Relaxed structures: F-43m YNiSb(110) on Fm-3m CsH(110)

1 cell of YNiSb(110) on 1 of CsH(110), with [1-10] along [1-10]; the film is strained by +0.0% and +0.0% in the plane and +0.1% along its normal. The learned potential PET-MAD placed the film on the substrate, for up to three pairs of terminations. DFT then relaxed up to 6 Å on each side of the interface, with the rest of the substrate held and the rest of the film rigid, and the same atoms of each slab alone.

The interface (9 Cs, 9 H, 10 Ni, 10 Sb and 10 Y atoms), relaxed in r2SCAN+rVV10:
48
Lattice="4.4652 0 0 0 6.3147 0 0 0 53.76" pbc="T T F"
Cs 4.463 6.313 6.857
H 0 3.155 7.046
H 2.228 0.001 8.954
Cs 2.24 3.165 9.086
Cs 0 0 11.325
H 0 3.157 11.325
H 2.233 0 13.557
Cs 2.233 3.157 13.557
Cs 0 0 15.79
H 0 3.157 15.79
H 2.233 0 18.022
Cs 2.233 3.157 18.022
Cs 0.006 6.274 20.105
H 0.005 3.12 20.472
H 2.244 6.235 22.081
Cs 2.241 3.001 22.718
Cs 0.016 5.941 24.045
H 0.016 2.295 25.556
Sb 2.253 4.999 26.748
Y 2.254 1.86 26.827
Ni 0.021 3.38 26.752
Ni 2.254 0.322 29.014
Sb 0.022 1.86 29.018
Y 0.021 5.009 28.983
Y 2.255 1.869 31.245
Ni 0.022 3.439 31.228
Sb 2.255 5.024 31.233
Ni 2.255 0.282 33.467
Sb 0.022 1.86 33.467
Y 0.022 5.018 33.467
Y 2.255 1.86 35.7
Ni 0.022 3.439 35.7
Sb 2.255 5.018 35.7
Ni 2.255 0.282 37.934
Sb 0.022 1.86 37.934
Y 0.022 5.018 37.934
Y 2.255 1.86 40.167
Ni 0.022 3.439 40.167
Sb 2.255 5.018 40.167
Ni 2.255 0.282 42.4
Sb 0.022 1.86 42.4
Y 0.022 5.018 42.4
Y 2.256 1.869 44.626
Ni 0.023 3.463 44.632
Sb 2.252 5.008 44.647
Ni 2.254 0.348 46.685
Sb 0.023 1.802 46.932
Y 0.019 4.977 46.876

The strained slab of F-43m YNiSb(110) alone (10 Ni, 10 Sb and 10 Y atoms), relaxed in r2SCAN+rVV10:
30
Lattice="4.4652 0 0 0 6.3147 0 0 0 33.6" pbc="T T F"
Sb 2.261 4.948 6.681
Y 2.261 1.809 6.76
Ni 0.029 3.434 6.968
Ni 2.261 0.319 8.984
Sb 0.028 1.811 8.964
Y 0.028 4.993 8.98
Y 2.261 1.843 11.208
Ni 0.028 3.405 11.225
Sb 2.261 4.995 11.215
Ni 2.261 0.253 13.442
Sb 0.029 1.832 13.442
Y 0.029 4.989 13.442
Y 2.261 1.832 15.675
Ni 0.029 3.411 15.675
Sb 2.261 4.989 15.675
Ni 2.261 0.253 17.908
Sb 0.029 1.832 17.908
Y 0.029 4.989 17.908
Y 2.261 1.832 20.142
Ni 0.029 3.411 20.142
Sb 2.261 4.989 20.142
Ni 2.261 0.253 22.375
Sb 0.029 1.832 22.375
Y 0.029 4.989 22.375
Y 2.262 1.841 24.601
Ni 0.029 3.435 24.607
Sb 2.259 4.979 24.622
Ni 2.261 0.32 26.66
Sb 0.03 1.774 26.907
Y 0.026 4.949 26.851
